Relaxed crystal structures

TiCrP (P-62m), relaxed in PBE:
{"group": "P-62m", "cell": {"a": 6.405, "c": 3.241}, "sites": [["Ti", "3g", 0.595, 0, 0.5], ["Cr", "3f", 0.2536, 0, 0], ["P", "2c", "1/3", "2/3", 0], ["P", "1b", 0, 0, 0.5]]}

Cr2CoP (I-42m), relaxed in PBE:
{"group": "I-42m", "cell": {"a": 8.915, "c": 4.492}, "sites": [["Cr", "8i", 0.0888, 0.0888, 0.2189], ["Cr", "8i", 0.2095, 0.2095, 0.7351], ["Co", "8f", 0.3533, 0, 0], ["P", "8g", 0.2948, 0, 0.5]]}

Cr2RuP (I-42m), relaxed in PBE:
{"group": "I-42m", "cell": {"a": 9.201, "c": 4.626}, "sites": [["Cr", "8i", 0.087, 0.087, 0.2175], ["Cr", "8i", 0.2104, 0.2104, 0.7225], ["Ru", "8f", 0.3457, 0, 0], ["P", "8g", 0.2841, 0, 0.5]]}

Cr2MnP (I-42m), relaxed in PBE:
{"group": "I-42m", "cell": {"a": 9.003, "c": 4.472}, "sites": [["Cr", "8i", 0.0885, 0.0885, 0.2252], ["Cr", "8i", 0.2074, 0.2074, 0.7493], ["Mn", "8f", 0.3528, 0, 0], ["P", "8g", 0.2915, 0, 0.5]]}
